Relaxed structures from a DFT study of Al(acac)Cl2 adsorbed on Al-terminated θ-CuAl2(001)

They can include metastable forms and reference structures, such as a clean host or a free molecule. Learned potentials proposed many of the starting structures, and made any amorphous part.

A slab (Al81C5Cl2Cu30H7O2), relaxed in rev-vdW-DF2 with the first 60 atoms held:
127
Lattice="13.5152 0 0 0 13.5152 0 0 0 25" pbc="T T F"
Al 2.275 0.068 6
Al 5.474 0.428 6
Al 13.447 2.275 6
Al 3.131 2.635 6
Al 7.681 2.771 6
Al 10.88 3.131 6
Al 5.338 4.978 6
Al 8.537 5.338 6
Al 13.087 5.474 6
Al 2.771 5.834 6
Al 10.744 7.681 6
Al 0.428 8.041 6
Al 4.978 8.177 6
Al 8.177 8.537 6
Al 2.635 10.384 6
Al 5.834 10.744 6
Al 10.384 10.88 6
Al 0.068 11.24 6
Al 8.041 13.087 6
Al 11.24 13.447 6
Cu 0 0 7.218
Cu 9.461 1.352 7.218
Cu 5.406 2.703 7.218
Cu 1.352 4.055 7.218
Cu 10.812 5.406 7.218
Cu 6.758 6.758 7.218
Cu 2.703 8.109 7.218
Cu 12.164 9.461 7.218
Cu 8.109 10.812 7.218
Cu 4.055 12.164 7.218
Al 3.987 0.924 8.435
Al 7.186 1.284 8.435
Al 11.736 1.419 8.435
Al 1.419 1.779 8.435
Al 9.393 3.627 8.435
Al 12.591 3.987 8.435
Al 3.627 4.122 8.435
Al 6.826 4.482 8.435
Al 1.284 6.33 8.435
Al 4.482 6.69 8.435
Al 9.033 6.826 8.435
Al 12.232 7.186 8.435
Al 6.69 9.033 8.435
Al 9.889 9.393 8.435
Al 0.924 9.529 8.435
Al 4.122 9.889 8.435
Al 12.096 11.736 8.435
Al 1.779 12.096 8.435
Al 6.33 12.232 8.435
Al 9.529 12.591 8.435
Cu 0 0 9.653
Cu 9.461 1.352 9.653
Cu 5.406 2.703 9.653
Cu 1.352 4.055 9.653
Cu 10.812 5.406 9.653
Cu 6.758 6.758 9.653
Cu 2.703 8.109 9.653
Cu 12.164 9.461 9.653
Cu 8.109 10.812 9.653
Cu 4.055 12.164 9.653
Al 3.117 2.602 10.743
Al 2.271 0.069 10.822
Al 5.513 0.411 10.793
Al 13.427 2.295 10.796
Al 7.708 2.782 10.799
Al 10.912 3.13 10.783
Al 8.546 5.324 10.811
Al 13.11 5.49 10.83
Al 10.739 7.684 10.829
Al 0.422 8.014 10.777
Al 4.986 8.182 10.799
Al 8.19 8.518 10.809
Al 2.605 10.393 10.805
Al 5.828 10.717 10.815
Al 10.388 10.9 10.811
Al 0.075 11.236 10.813
Al 8.041 13.086 10.812
Al 11.243 13.442 10.833
Al 5.281 4.977 10.877
Al 2.773 5.83 10.883
Cu 13.512 0.004 12.137
Cu 9.489 1.343 12.117
Cu 5.434 2.689 12.111
Cu 1.356 4.09 12.139
Cu 10.854 5.43 12.133
Cu 2.694 8.13 12.079
Cu 12.148 9.469 12.113
Cu 8.1 10.803 12.124
Cu 4.045 12.146 12.132
Cu 6.721 6.713 12.154
Al 3.937 0.899 13.029
Al 11.793 1.583 13.044
Al 7.026 4.402 13.021
Al 12.398 7.185 13.045
Al 7.216 1.245 13.086
Al 1.409 1.775 13.079
Al 9.513 3.601 13.133
Al 4.417 6.677 13.066
Al 9.036 6.858 13.092
Al 6.655 9.017 13.089
Al 9.861 9.338 13.08
Al 0.899 9.498 13.106
Al 4.172 9.855 13.067
Al 12.049 11.743 13.092
Al 1.737 11.99 13.085
Al 6.345 12.286 13.081
Al 9.565 12.569 13.09
Al 12.638 4.074 13.231
Al 1.375 6.384 13.237
Al 3.501 3.646 13.259
C 3.691 6.009 14.927
O 2.179 6.128 14.92
H 5.116 4.336 15.052
C 4.045 4.555 15.182
Cl 12.876 4.602 15.786
H 3.907 7.967 15.857
C 4.227 6.927 16.024
H 5.329 6.903 16.012
H 4.944 2.22 16.071
C 3.447 3.775 16.191
Al 1.288 5.487 16.349
H 3.306 1.676 16.572
C 4.048 2.485 16.647
O 2.322 4.097 16.773
H 3.896 6.621 17.033
H 4.317 2.58 17.712
Cl 1.008 6.869 17.913

A slab (Al81C5Cl2Cu30H7O2), relaxed in rev-vdW-DF2 with the first 60 atoms held:
127
Lattice="13.5152 0 0 0 13.5152 0 0 0 25" pbc="T T F"
Al 2.275 0.068 6
Al 5.474 0.428 6
Al 13.447 2.275 6
Al 3.131 2.635 6
Al 7.681 2.771 6
Al 10.88 3.131 6
Al 5.338 4.978 6
Al 8.537 5.338 6
Al 13.087 5.474 6
Al 2.771 5.834 6
Al 10.744 7.681 6
Al 0.428 8.041 6
Al 4.978 8.177 6
Al 8.177 8.537 6
Al 2.635 10.384 6
Al 5.834 10.744 6
Al 10.384 10.88 6
Al 0.068 11.24 6
Al 8.041 13.087 6
Al 11.24 13.447 6
Cu 0 0 7.218
Cu 9.461 1.352 7.218
Cu 5.406 2.703 7.218
Cu 1.352 4.055 7.218
Cu 10.812 5.406 7.218
Cu 6.758 6.758 7.218
Cu 2.703 8.109 7.218
Cu 12.164 9.461 7.218
Cu 8.109 10.812 7.218
Cu 4.055 12.164 7.218
Al 3.987 0.924 8.435
Al 7.186 1.284 8.435
Al 11.736 1.419 8.435
Al 1.419 1.779 8.435
Al 9.393 3.627 8.435
Al 12.591 3.987 8.435
Al 3.627 4.122 8.435
Al 6.826 4.482 8.435
Al 1.284 6.33 8.435
Al 4.482 6.69 8.435
Al 9.033 6.826 8.435
Al 12.232 7.186 8.435
Al 6.69 9.033 8.435
Al 9.889 9.393 8.435
Al 0.924 9.529 8.435
Al 4.122 9.889 8.435
Al 12.096 11.736 8.435
Al 1.779 12.096 8.435
Al 6.33 12.232 8.435
Al 9.529 12.591 8.435
Cu 0 0 9.653
Cu 9.461 1.352 9.653
Cu 5.406 2.703 9.653
Cu 1.352 4.055 9.653
Cu 10.812 5.406 9.653
Cu 6.758 6.758 9.653
Cu 2.703 8.109 9.653
Cu 12.164 9.461 9.653
Cu 8.109 10.812 9.653
Cu 4.055 12.164 9.653
Al 2.281 0.087 10.82
Al 5.499 0.44 10.788
Al 13.411 2.272 10.776
Al 3.126 2.62 10.816
Al 10.893 3.116 10.821
Al 5.331 4.974 10.814
Al 8.533 5.287 10.77
Al 2.791 5.818 10.805
Al 10.723 7.669 10.813
Al 0.41 7.997 10.796
Al 4.992 8.222 10.796
Al 8.196 8.535 10.809
Al 2.627 10.398 10.804
Al 10.385 10.922 10.795
Al 0.084 11.232 10.811
Al 8.024 13.12 10.776
Al 11.244 13.466 10.824
Al 7.698 2.751 10.858
Al 13.075 5.447 10.859
Al 5.843 10.779 10.868
Cu 9.507 1.374 12.078
Cu 1.332 4.044 12.137
Cu 6.756 6.776 12.11
Cu 2.705 8.11 12.111
Cu 12.149 9.45 12.122
Cu 8.096 10.842 12.141
Cu 4.094 12.195 12.149
Cu 13.501 13.497 12.139
Cu 5.458 2.688 12.162
Cu 10.82 5.345 12.155
Al 6.976 4.493 12.989
Al 11.96 11.74 13.005
Al 6.44 12.581 13.028
Al 3.922 0.971 13.082
Al 1.402 1.768 13.098
Al 12.55 3.748 13.074
Al 3.638 4.145 13.087
Al 1.241 6.349 13.072
Al 4.464 6.637 13.057
Al 9.037 6.796 13.091
Al 12.266 7.166 13.08
Al 6.642 9.053 13.082
Al 9.846 9.316 13.058
Al 0.933 9.564 13.064
Al 4.154 9.884 13.083
Al 1.792 12.046 13.078
Al 9.483 12.649 13.098
Al 11.683 1.221 13.35
Al 9.467 3.586 13.291
Al 7.414 1.557 13.432
O 9.438 3.073 15.13
O 11.261 1.118 15.283
C 8.35 2.036 15.305
C 10.196 0.279 15.728
C 8.919 0.748 15.752
Cl 12.448 4.234 15.769
H 11.418 12.029 15.824
H 6.903 3.537 15.893
Al 10.922 2.729 16.096
H 8.185 0.069 16.198
C 7.333 2.605 16.289
H 6.509 1.889 16.434
C 10.674 12.57 16.431
H 9.841 11.889 16.653
H 7.787 2.817 17.27
H 11.161 12.859 17.378
Cl 10.65 2.517 18.183

A slab (Al81C5Cl2Cu30H7O2), relaxed in rev-vdW-DF2 with the first 60 atoms held:
127
Lattice="13.5152 0 0 0 13.5152 0 0 0 25" pbc="T T F"
Al 2.275 0.068 6
Al 5.474 0.428 6
Al 13.447 2.275 6
Al 3.131 2.635 6
Al 7.681 2.771 6
Al 10.88 3.131 6
Al 5.338 4.978 6
Al 8.537 5.338 6
Al 13.087 5.474 6
Al 2.771 5.834 6
Al 10.744 7.681 6
Al 0.428 8.041 6
Al 4.978 8.177 6
Al 8.177 8.537 6
Al 2.635 10.384 6
Al 5.834 10.744 6
Al 10.384 10.88 6
Al 0.068 11.24 6
Al 8.041 13.087 6
Al 11.24 13.447 6
Cu 0 0 7.218
Cu 9.461 1.352 7.218
Cu 5.406 2.703 7.218
Cu 1.352 4.055 7.218
Cu 10.812 5.406 7.218
Cu 6.758 6.758 7.218
Cu 2.703 8.109 7.218
Cu 12.164 9.461 7.218
Cu 8.109 10.812 7.218
Cu 4.055 12.164 7.218
Al 3.987 0.924 8.435
Al 7.186 1.284 8.435
Al 11.736 1.419 8.435
Al 1.419 1.779 8.435
Al 9.393 3.627 8.435
Al 12.591 3.987 8.435
Al 3.627 4.122 8.435
Al 6.826 4.482 8.435
Al 1.284 6.33 8.435
Al 4.482 6.69 8.435
Al 9.033 6.826 8.435
Al 12.232 7.186 8.435
Al 6.69 9.033 8.435
Al 9.889 9.393 8.435
Al 0.924 9.529 8.435
Al 4.122 9.889 8.435
Al 12.096 11.736 8.435
Al 1.779 12.096 8.435
Al 6.33 12.232 8.435
Al 9.529 12.591 8.435
Cu 0 0 9.653
Cu 9.461 1.352 9.653
Cu 5.406 2.703 9.653
Cu 1.352 4.055 9.653
Cu 10.812 5.406 9.653
Cu 6.758 6.758 9.653
Cu 2.703 8.109 9.653
Cu 12.164 9.461 9.653
Cu 8.109 10.812 9.653
Cu 4.055 12.164 9.653
Al 5.483 0.416 10.807
Al 13.428 2.256 10.828
Al 3.119 2.598 10.815
Al 7.692 2.821 10.812
Al 10.897 3.133 10.82
Al 5.337 5.005 10.818
Al 13.092 5.485 10.801
Al 2.791 5.828 10.811
Al 0.418 8.004 10.77
Al 5.007 8.205 10.796
Al 2.597 10.38 10.822
Al 5.829 10.728 10.8
Al 10.421 10.925 10.76
Al 8.027 13.097 10.828
Al 11.248 13.44 10.77
Al 2.253 0.044 10.853
Al 8.552 5.38 10.851
Al 10.717 7.685 10.874
Al 8.184 8.561 10.911
Al 0.039 11.223 10.852
Cu 9.442 1.373 12.125
Cu 5.408 2.723 12.124
Cu 1.352 4.025 12.125
Cu 10.837 5.426 12.132
Cu 2.721 8.11 12.115
Cu 12.158 9.408 12.053
Cu 8.094 10.847 12.121
Cu 4.01 12.145 12.135
Cu 6.791 6.828 12.156
Cu 13.464 13.429 12.194
Al 1.198 6.346 13.004
Al 4.288 9.833 13.029
Al 9.772 12.592 12.956
Al 3.956 0.934 13.087
Al 7.143 1.214 13.068
Al 11.724 1.429 13.109
Al 1.451 1.726 13.088
Al 9.353 3.664 13.092
Al 12.575 3.931 13.085
Al 3.649 4.21 13.065
Al 6.868 4.513 13.098
Al 4.508 6.695 13.1
Al 9.095 6.946 13.129
Al 1.707 11.877 13.076
Al 6.292 12.242 13.109
Al 12.23 7.179 13.248
Al 0.852 9.361 13.17
Al 9.972 9.712 13.166
Al 6.798 9.065 13.394
Al 12.259 11.497 13.452
O 10.438 9.799 14.968
O 11.845 7.536 15.062
C 11.68 10.555 15.315
Al 10.047 8.041 15.398
Cl 7.368 8.971 15.558
C 12.814 8.295 15.748
H 0.754 6.713 15.839
C 12.725 9.648 15.819
H 10.52 12.278 15.944
H 13.509 10.14 16.403
C 11.284 11.598 16.353
C 0.279 7.46 16.498
H 12.159 12.203 16.639
H 1.06 8.078 16.96
H 13.264 6.902 17.288
H 10.873 11.122 17.259
Cl 9.862 7.497 17.449

A slab (Al81C5Cl2Cu30H7O2), relaxed in rev-vdW-DF2 with the first 60 atoms held:
127
Lattice="13.5152 0 0 0 13.5152 0 0 0 25" pbc="T T F"
Al 2.275 0.068 6
Al 5.474 0.428 6
Al 13.447 2.275 6
Al 3.131 2.635 6
Al 7.681 2.771 6
Al 10.88 3.131 6
Al 5.338 4.978 6
Al 8.537 5.338 6
Al 13.087 5.474 6
Al 2.771 5.834 6
Al 10.744 7.681 6
Al 0.428 8.041 6
Al 4.978 8.177 6
Al 8.177 8.537 6
Al 2.635 10.384 6
Al 5.834 10.744 6
Al 10.384 10.88 6
Al 0.068 11.24 6
Al 8.041 13.087 6
Al 11.24 13.447 6
Cu 0 0 7.218
Cu 9.461 1.352 7.218
Cu 5.406 2.703 7.218
Cu 1.352 4.055 7.218
Cu 10.812 5.406 7.218
Cu 6.758 6.758 7.218
Cu 2.703 8.109 7.218
Cu 12.164 9.461 7.218
Cu 8.109 10.812 7.218
Cu 4.055 12.164 7.218
Al 3.987 0.924 8.435
Al 7.186 1.284 8.435
Al 11.736 1.419 8.435
Al 1.419 1.779 8.435
Al 9.393 3.627 8.435
Al 12.591 3.987 8.435
Al 3.627 4.122 8.435
Al 6.826 4.482 8.435
Al 1.284 6.33 8.435
Al 4.482 6.69 8.435
Al 9.033 6.826 8.435
Al 12.232 7.186 8.435
Al 6.69 9.033 8.435
Al 9.889 9.393 8.435
Al 0.924 9.529 8.435
Al 4.122 9.889 8.435
Al 12.096 11.736 8.435
Al 1.779 12.096 8.435
Al 6.33 12.232 8.435
Al 9.529 12.591 8.435
Cu 0 0 9.653
Cu 9.461 1.352 9.653
Cu 5.406 2.703 9.653
Cu 1.352 4.055 9.653
Cu 10.812 5.406 9.653
Cu 6.758 6.758 9.653
Cu 2.703 8.109 9.653
Cu 12.164 9.461 9.653
Cu 8.109 10.812 9.653
Cu 4.055 12.164 9.653
Al 2.249 0.092 10.813
Al 3.111 2.605 10.783
Al 7.689 2.777 10.819
Al 5.34 4.972 10.819
Al 8.539 5.308 10.81
Al 13.102 5.498 10.754
Al 2.82 5.822 10.779
Al 10.723 7.674 10.806
Al 0.431 8.037 10.813
Al 4.981 8.189 10.819
Al 8.192 8.517 10.82
Al 2.623 10.4 10.8
Al 5.809 10.735 10.814
Al 10.382 10.886 10.794
Al 0.107 11.242 10.795
Al 7.989 13.099 10.782
Al 11.233 13.429 10.752
Al 5.448 0.429 10.854
Al 13.438 2.291 10.914
Al 10.946 3.105 10.854
Cu 9.481 1.34 12.138
Cu 5.394 2.682 12.129
Cu 1.385 4.062 12.078
Cu 10.83 5.362 12.129
Cu 6.759 6.746 12.129
Cu 2.717 8.121 12.122
Cu 12.174 9.429 12.122
Cu 8.08 10.768 12.113
Cu 4.021 12.209 12.148
Cu 13.49 0.052 12.157
Al 1.276 6.363 13.013
Al 12.037 11.666 13.023
Al 9.479 12.503 13.04
Al 3.724 1.023 13.053
Al 7.165 1.226 13.078
Al 9.351 3.62 13.081
Al 3.631 4.116 13.095
Al 6.868 4.455 13.097
Al 4.459 6.607 13.073
Al 9.043 6.821 13.097
Al 12.28 7.156 13.062
Al 6.586 9.036 13.07
Al 9.868 9.308 13.077
Al 0.978 9.649 13.054
Al 4.12 9.924 13.104
Al 6.336 12.26 13.089
Al 12.747 4.284 13.198
Al 1.752 12.153 13.158
Al 11.501 0.791 13.386
Al 1.257 1.945 13.37
O 0.405 2.336 15.052
C 13.062 3.584 15.141
O 11.656 0.979 15.283
H 1.307 4.789 15.54
H 9.017 1.395 15.695
C 11.712 3.323 15.703
C 11.012 2.173 15.752
Cl 0.954 12.727 15.848
C 0.332 4.567 16.001
Al 13.306 1.007 16.105
H 11.224 4.21 16.119
H 13.297 5.514 16.107
C 9.693 1.926 16.387
H 9.22 2.87 16.686
H 0.51 4.149 17.007
H 9.818 1.29 17.279
Cl 13.15 1.408 18.174
